Relaxed structures from a DFT study of cyclo[CCHCHCHCH] adsorbed on Rh(111) precovered with 3.0 I per nm²

They can include metastable forms and reference structures, such as a clean host or a free molecule. Learned potentials proposed many of the starting structures, and made any amorphous part.

A slab (C5H4I3Rh64), relaxed in rev-vdW-DF2 with the first 32 atoms held:
76
Lattice="10.7803 0 0 -5.3901 9.336 0 0 0 22.5" pbc="T T F"
Rh 0 1.556 6
Rh 2.695 1.556 6
Rh 5.39 1.556 6
Rh 8.085 1.556 6
Rh -1.347 3.89 6
Rh 1.347 3.89 6
Rh 4.043 3.89 6
Rh 6.738 3.89 6
Rh -2.695 6.224 6
Rh 0 6.224 6
Rh 2.695 6.224 6
Rh 5.39 6.224 6
Rh -4.043 8.558 6
Rh -1.348 8.558 6
Rh 1.348 8.558 6
Rh 4.043 8.558 6
Rh 1.347 0.778 8.2
Rh 4.043 0.778 8.2
Rh 6.738 0.778 8.2
Rh 9.433 0.778 8.2
Rh 0 3.112 8.2
Rh 2.695 3.112 8.2
Rh 5.39 3.112 8.2
Rh 8.085 3.112 8.2
Rh -1.347 5.446 8.2
Rh 1.347 5.446 8.2
Rh 4.043 5.446 8.2
Rh 6.738 5.446 8.2
Rh -2.695 7.78 8.2
Rh 0 7.78 8.2
Rh 2.695 7.78 8.2
Rh 5.39 7.78 8.2
Rh 2.696 0.003 10.373
Rh 8.078 0.01 10.403
Rh 10.771 0.01 10.36
Rh -1.346 2.343 10.379
Rh 1.331 2.347 10.381
Rh 4.043 2.331 10.373
Rh 6.736 2.329 10.372
Rh -2.694 4.672 10.361
Rh 0.002 4.672 10.394
Rh 2.688 4.674 10.36
Rh 5.389 4.664 10.375
Rh -4.044 7.01 10.359
Rh -1.338 6.998 10.365
Rh 1.341 7.002 10.38
Rh 4.024 7.013 10.374
Rh -0.002 9.328 10.375
Rh 2.701 1.557 12.501
Rh -2.729 6.234 12.508
Rh 5.399 6.224 12.496
Rh 8.062 1.546 12.558
Rh 0.008 1.574 12.567
Rh 5.362 1.553 12.556
Rh -1.324 3.935 12.552
Rh 1.322 3.9 12.567
Rh 4.056 3.877 12.568
Rh 6.694 3.919 12.55
Rh 2.713 6.235 12.558
Rh -4.039 8.546 12.558
Rh -1.389 8.578 12.571
Rh 1.352 8.581 12.578
Rh 4.023 8.55 12.562
Rh -0.025 6.237 12.657
C -0.077 7.491 14.209
I 8.068 3.244 14.717
I 2.722 4.619 14.74
C -1.274 8.191 14.68
C 1.073 8.268 14.689
I -5.369 9.308 14.745
H -2.217 7.687 14.907
H 2.029 7.815 14.962
C 4.556 0.044 15.394
C 5.934 0.087 15.399
H 3.887 0.759 15.873
H 6.548 0.834 15.9

A slab (C5H4I3Rh64), relaxed in rev-vdW-DF2 with the first 32 atoms held:
76
Lattice="10.7803 0 0 -5.3901 9.336 0 0 0 22.5" pbc="T T F"
Rh 0 1.556 6
Rh 2.695 1.556 6
Rh 5.39 1.556 6
Rh 8.085 1.556 6
Rh -1.347 3.89 6
Rh 1.347 3.89 6
Rh 4.043 3.89 6
Rh 6.738 3.89 6
Rh -2.695 6.224 6
Rh 0 6.224 6
Rh 2.695 6.224 6
Rh 5.39 6.224 6
Rh -4.043 8.558 6
Rh -1.348 8.558 6
Rh 1.348 8.558 6
Rh 4.043 8.558 6
Rh 1.347 0.778 8.2
Rh 4.043 0.778 8.2
Rh 6.738 0.778 8.2
Rh 9.433 0.778 8.2
Rh 0 3.112 8.2
Rh 2.695 3.112 8.2
Rh 5.39 3.112 8.2
Rh 8.085 3.112 8.2
Rh -1.347 5.446 8.2
Rh 1.347 5.446 8.2
Rh 4.043 5.446 8.2
Rh 6.738 5.446 8.2
Rh -2.695 7.78 8.2
Rh 0 7.78 8.2
Rh 2.695 7.78 8.2
Rh 5.39 7.78 8.2
Rh -0.001 0.002 10.346
Rh 2.694 0.001 10.358
Rh 5.383 0.014 10.356
Rh 8.083 0.008 10.357
Rh -1.331 2.325 10.4
Rh 1.33 2.321 10.403
Rh 4.037 2.348 10.37
Rh 6.733 2.353 10.383
Rh -0.009 4.657 10.38
Rh 2.685 4.667 10.369
Rh 5.39 4.691 10.399
Rh 8.081 4.668 10.37
Rh -1.349 7 10.397
Rh 1.346 7.006 10.375
Rh 4.045 6.994 10.382
Rh 6.734 6.993 10.372
Rh 2.697 1.575 12.511
Rh 8.068 1.565 12.492
Rh 4.046 3.912 12.534
Rh -0.017 6.228 12.539
Rh 2.705 6.229 12.548
Rh -4.005 8.565 12.479
Rh 3.992 8.58 12.483
Rh 5.37 1.605 12.562
Rh 1.341 3.827 12.557
Rh -1.345 3.858 12.584
Rh 6.693 3.914 12.579
Rh -2.685 6.232 12.563
Rh -1.359 8.564 12.556
Rh 1.337 8.578 12.554
Rh -0.002 1.492 12.829
Rh 5.363 6.282 12.764
C 5.35 7.737 14.22
C -4.234 8.544 14.538
C 4.19 8.588 14.547
I 5.372 0.08 14.748
I 1.405 5.385 14.727
C 0.72 0.591 14.811
C 10.072 0.619 14.817
I 8.043 4.632 14.753
H -3.323 8.125 14.973
H 3.264 8.208 14.983
H 1.354 1.33 15.301
H 9.473 1.379 15.32

A slab (C5H4I3Rh64), relaxed in rev-vdW-DF2 with the first 32 atoms held:
76
Lattice="10.7803 0 0 -5.3901 9.336 0 0 0 22.5" pbc="T T F"
Rh 0 1.556 6
Rh 2.695 1.556 6
Rh 5.39 1.556 6
Rh 8.085 1.556 6
Rh -1.347 3.89 6
Rh 1.347 3.89 6
Rh 4.043 3.89 6
Rh 6.738 3.89 6
Rh -2.695 6.224 6
Rh 0 6.224 6
Rh 2.695 6.224 6
Rh 5.39 6.224 6
Rh -4.043 8.558 6
Rh -1.348 8.558 6
Rh 1.348 8.558 6
Rh 4.043 8.558 6
Rh 1.347 0.778 8.2
Rh 4.043 0.778 8.2
Rh 6.738 0.778 8.2
Rh 9.433 0.778 8.2
Rh 0 3.112 8.2
Rh 2.695 3.112 8.2
Rh 5.39 3.112 8.2
Rh 8.085 3.112 8.2
Rh -1.347 5.446 8.2
Rh 1.347 5.446 8.2
Rh 4.043 5.446 8.2
Rh 6.738 5.446 8.2
Rh -2.695 7.78 8.2
Rh 0 7.78 8.2
Rh 2.695 7.78 8.2
Rh 5.39 7.78 8.2
Rh -0.008 0.014 10.367
Rh 2.692 0.013 10.371
Rh 4.039 2.33 10.37
Rh 6.737 2.319 10.412
Rh 9.43 2.332 10.369
Rh 1.347 2.362 10.434
Rh -0.004 4.657 10.366
Rh 2.688 4.658 10.362
Rh 5.385 4.665 10.36
Rh 8.082 4.667 10.36
Rh -4.047 7.014 10.363
Rh -1.357 7.007 10.376
Rh 1.345 7.006 10.356
Rh 4.049 7.009 10.378
Rh 0.007 9.325 10.392
Rh 2.677 9.323 10.396
Rh -1.359 3.884 12.52
Rh 4.046 3.88 12.512
Rh -2.686 6.236 12.536
Rh -0.04 6.212 12.48
Rh 2.726 6.203 12.485
Rh 5.37 6.237 12.539
Rh -1.371 8.535 12.547
Rh -4.049 8.57 12.524
Rh 5.417 1.548 12.576
Rh 8.045 1.547 12.572
Rh 0.024 1.597 12.561
Rh 2.657 1.597 12.572
Rh 6.734 3.852 12.55
Rh 4.054 8.532 12.554
Rh 1.346 3.946 12.839
Rh 1.342 8.484 12.775
C 1.341 7.017 14.231
C 0.158 6.194 14.546
C 2.514 6.184 14.553
I 4.009 0.778 14.733
I 9.448 0.792 14.731
I 6.728 5.442 14.726
C 0.615 4.818 14.817
C 2.042 4.811 14.822
H -0.763 6.598 14.973
H 3.44 6.576 14.981
H -0.005 4.067 15.31
H 2.651 4.058 15.325

A slab (C5H4I3Rh64), relaxed in rev-vdW-DF2 with the first 32 atoms held:
76
Lattice="10.7803 0 0 -5.3901 9.336 0 0 0 22.5" pbc="T T F"
Rh 0 1.556 6
Rh 2.695 1.556 6
Rh 5.39 1.556 6
Rh 8.085 1.556 6
Rh -1.347 3.89 6
Rh 1.347 3.89 6
Rh 4.043 3.89 6
Rh 6.738 3.89 6
Rh -2.695 6.224 6
Rh 0 6.224 6
Rh 2.695 6.224 6
Rh 5.39 6.224 6
Rh -4.043 8.558 6
Rh -1.348 8.558 6
Rh 1.348 8.558 6
Rh 4.043 8.558 6
Rh 1.347 0.778 8.2
Rh 4.043 0.778 8.2
Rh 6.738 0.778 8.2
Rh 9.433 0.778 8.2
Rh 0 3.112 8.2
Rh 2.695 3.112 8.2
Rh 5.39 3.112 8.2
Rh 8.085 3.112 8.2
Rh -1.347 5.446 8.2
Rh 1.347 5.446 8.2
Rh 4.043 5.446 8.2
Rh 6.738 5.446 8.2
Rh -2.695 7.78 8.2
Rh 0 7.78 8.2
Rh 2.695 7.78 8.2
Rh 5.39 7.78 8.2
Rh -0.001 0.006 10.366
Rh -1.353 2.347 10.386
Rh 1.34 2.342 10.382
Rh 4.034 2.33 10.378
Rh 6.737 2.339 10.373
Rh -0.024 4.663 10.39
Rh 2.692 4.67 10.363
Rh 5.394 4.67 10.381
Rh 8.074 4.664 10.358
Rh -1.332 6.998 10.377
Rh 1.359 7.001 10.379
Rh 4.055 6.993 10.395
Rh 6.73 7.001 10.382
Rh -2.697 9.328 10.372
Rh 0 9.333 10.357
Rh 2.697 9.334 10.374
Rh 8.094 1.537 12.502
Rh 5.37 1.553 12.54
Rh 4.016 3.879 12.505
Rh -2.676 6.245 12.495
Rh -0.015 6.23 12.541
Rh -4.051 8.545 12.546
Rh 4.044 8.546 12.531
Rh -0.058 1.589 12.559
Rh 2.7 1.582 12.556
Rh 6.696 3.831 12.624
Rh 1.334 3.873 12.553
Rh 2.753 6.24 12.556
Rh -1.351 8.547 12.553
Rh 1.378 8.565 12.574
Rh -1.402 3.924 12.701
Rh 5.4 6.251 12.719
C 6.455 5.47 14.243
C -2.894 5.776 14.498
I 1.261 0.779 14.723
C 6.228 4.087 14.66
C -2.205 4.462 14.692
I 1.464 5.415 14.732
I 5.413 0.011 14.755
C 7.516 3.466 14.79
H 5.274 3.653 14.966
H 7.68 2.446 15.144
H -2.585 6.665 15.059
H -1.312 4.369 15.319

A slab (I3Rh64), relaxed in rev-vdW-DF2 with the first 32 atoms held:
67
Lattice="10.7803 0 0 -5.3901 9.336 0 0 0 22.5" pbc="T T F"
Rh 0 1.556 6
Rh 2.695 1.556 6
Rh 5.39 1.556 6
Rh 8.085 1.556 6
Rh -1.347 3.89 6
Rh 1.347 3.89 6
Rh 4.043 3.89 6
Rh 6.738 3.89 6
Rh -2.695 6.224 6
Rh 0 6.224 6
Rh 2.695 6.224 6
Rh 5.39 6.224 6
Rh -4.043 8.558 6
Rh -1.348 8.558 6
Rh 1.348 8.558 6
Rh 4.043 8.558 6
Rh 1.347 0.778 8.2
Rh 4.043 0.778 8.2
Rh 6.738 0.778 8.2
Rh 9.433 0.778 8.2
Rh 0 3.112 8.2
Rh 2.695 3.112 8.2
Rh 5.39 3.112 8.2
Rh 8.085 3.112 8.2
Rh -1.347 5.446 8.2
Rh 1.347 5.446 8.2
Rh 4.043 5.446 8.2
Rh 6.738 5.446 8.2
Rh -2.695 7.78 8.2
Rh 0 7.78 8.2
Rh 2.695 7.78 8.2
Rh 5.39 7.78 8.2
Rh 5.384 0.004 10.367
Rh 8.073 0.003 10.367
Rh 10.777 0.002 10.357
Rh 1.353 2.341 10.37
Rh 4.045 2.336 10.369
Rh 6.726 2.341 10.384
Rh 9.424 2.344 10.367
Rh -0.008 4.67 10.379
Rh 2.688 4.672 10.367
Rh 5.389 4.665 10.369
Rh 8.079 4.672 10.367
Rh -4.036 7 10.366
Rh -1.345 7.001 10.404
Rh 1.341 7.008 10.379
Rh 4.039 6.994 10.37
Rh -2.69 9.332 10.366
Rh -0.002 1.54 12.52
Rh 8.111 1.542 12.506
Rh 2.663 1.56 12.517
Rh 4.046 3.888 12.527
Rh -0.018 6.234 12.546
Rh 5.371 6.25 12.517
Rh -4.064 8.57 12.525
Rh 4.056 8.568 12.52
Rh 5.371 1.59 12.568
Rh 1.349 3.837 12.556
Rh -1.351 3.861 12.577
Rh 6.699 3.89 12.568
Rh 2.743 6.249 12.556
Rh -2.724 6.258 12.578
Rh -1.391 8.566 12.578
Rh 1.371 8.575 12.577
I 5.372 0.051 14.728
I 8.033 4.658 14.728
I 1.429 5.4 14.703
